Relaxed surfaces of Zr3N (P63/mmc)

Miller indices refer to the conventional cell with roughly a = 3.3 Å, c = 15.6 Å. A slab's termination, or an adsorbate's site, needn't be the most stable one. Unless it was free, the lattice is the bulk crystal's, which may come from another functional.

A (0001) slab with CO added as an adsorbate (1 C, 8 N, 1 O and 24 Zr atoms), relaxed in r2SCAN with the first 16 atoms held:
34
Lattice="6.5035 0 0 -3.2517 5.6322 0 0 0 28.2001" pbc="T T F"
Zr 1.626 0.939 6.311
Zr 4.878 0.939 6.311
Zr 0 3.755 6.311
Zr 3.252 3.755 6.311
Zr 0 1.877 8.906
Zr 3.252 1.877 8.906
Zr -1.626 4.693 8.906
Zr 1.626 4.693 8.906
N 0 0 10.219
N 3.252 0 10.219
N -1.626 2.816 10.219
N 1.626 2.816 10.219
Zr 1.626 0.939 11.512
Zr 4.878 0.939 11.512
Zr 0 3.755 11.512
Zr 3.252 3.755 11.512
Zr 0.012 1.861 14.181
Zr 3.249 1.876 14.187
Zr -1.634 4.712 14.181
Zr 1.622 4.691 14.184
Zr 1.608 0.928 16.824
Zr 4.862 0.94 16.867
Zr 3.245 3.741 16.867
Zr 0.007 3.759 16.876
N 0.006 0.003 18.143
N -1.621 2.819 18.114
N 1.62 2.811 18.164
N -0.007 5.63 18.164
Zr 0.002 1.891 19.439
Zr -1.613 4.688 19.439
Zr 3.141 1.814 19.492
Zr 1.715 4.745 19.463
C 1.626 0.939 20.685
O 0.468 0.27 20.956

A (0001) slab with CO added as an adsorbate (1 C, 8 N, 1 O and 24 Zr atoms), relaxed in r2SCAN with the first 16 atoms held:
34
Lattice="6.5035 0 0 -3.2517 5.6322 0 0 0 28.2001" pbc="T T F"
Zr 0 1.877 6.279
Zr 3.252 1.877 6.279
Zr -1.626 4.693 6.279
Zr 1.626 4.693 6.279
N 0 0 7.523
N 3.252 0 7.523
N -1.626 2.816 7.523
N 1.626 2.816 7.523
Zr 1.626 0.939 8.797
Zr 4.878 0.939 8.797
Zr 0 3.755 8.797
Zr 3.252 3.755 8.797
Zr 0 1.877 11.512
Zr 3.252 1.877 11.512
Zr -1.626 4.693 11.512
Zr 1.626 4.693 11.512
Zr 1.607 0.95 14.173
Zr 4.85 0.95 14.165
Zr -0.024 3.773 14.165
Zr 3.232 3.766 14.173
N 3.237 0.009 15.475
N 6.489 0.015 15.471
N 1.605 2.821 15.471
N 4.847 2.834 15.481
Zr -0.039 1.9 16.723
Zr 3.22 1.885 16.796
Zr -1.648 4.717 16.796
Zr 1.631 4.69 16.765
Zr 4.831 0.836 19.357
Zr 1.519 1 19.448
Zr 0.066 3.847 19.357
Zr 3.411 3.663 19.478
C -0.12 1.947 20.437
O -1.347 2.655 20.56

A (0001) slab with CO added as an adsorbate (1 C, 8 N, 1 O and 24 Zr atoms), relaxed in r2SCAN with the first 16 atoms held:
34
Lattice="6.5035 0 0 -3.2517 5.6322 0 0 0 28.2001" pbc="T T F"
Zr 0 1.877 6.279
Zr 3.252 1.877 6.279
Zr -1.626 4.693 6.279
Zr 1.626 4.693 6.279
N 0 0 7.523
N 3.252 0 7.523
N -1.626 2.816 7.523
N 1.626 2.816 7.523
Zr 1.626 0.939 8.797
Zr 4.878 0.939 8.797
Zr 0 3.755 8.797
Zr 3.252 3.755 8.797
Zr 0 1.877 11.512
Zr 3.252 1.877 11.512
Zr -1.626 4.693 11.512
Zr 1.626 4.693 11.512
Zr 1.646 0.947 14.166
Zr 4.885 0.943 14.18
Zr 0.017 3.768 14.166
Zr 3.262 3.761 14.171
N 3.272 0.012 15.474
N -1.625 2.83 15.466
N 1.638 2.823 15.48
N -3.24 5.626 15.466
Zr 0.001 1.878 16.71
Zr 3.26 1.912 16.804
Zr -1.607 4.704 16.77
Zr 1.66 4.684 16.804
Zr 1.553 0.967 19.331
Zr -0.012 3.677 19.331
Zr 4.643 0.804 19.504
Zr 3.401 3.841 19.52
C -0.214 5.508 20.534
O -1.426 4.809 20.678

A (0001) slab (8 N and 24 Zr atoms), relaxed in r2SCAN with the first 16 atoms held:
32
Lattice="6.5035 0 0 -3.2517 5.6322 0 0 0 28.2001" pbc="T T F"
Zr 0 1.877 6.279
Zr 3.252 1.877 6.279
Zr -1.626 4.693 6.279
Zr 1.626 4.693 6.279
N 0 0 7.523
N 3.252 0 7.523
N -1.626 2.816 7.523
N 1.626 2.816 7.523
Zr 1.626 0.939 8.797
Zr 4.878 0.939 8.797
Zr 0 3.755 8.797
Zr 3.252 3.755 8.797
Zr 0 1.877 11.512
Zr 3.252 1.877 11.512
Zr -1.626 4.693 11.512
Zr 1.626 4.693 11.512
Zr 1.625 0.939 14.164
Zr 4.877 0.939 14.163
Zr -0.001 3.755 14.163
Zr 3.251 3.755 14.163
N 3.252 0 15.472
N 6.502 0.001 15.473
N -1.626 2.816 15.473
N 1.625 2.817 15.473
Zr -0.002 1.878 16.784
Zr 3.251 1.878 16.779
Zr -1.627 4.694 16.779
Zr 1.624 4.694 16.782
Zr 1.632 0.935 19.369
Zr 4.872 0.938 19.37
Zr -0.003 3.76 19.37
Zr 3.257 3.752 19.368
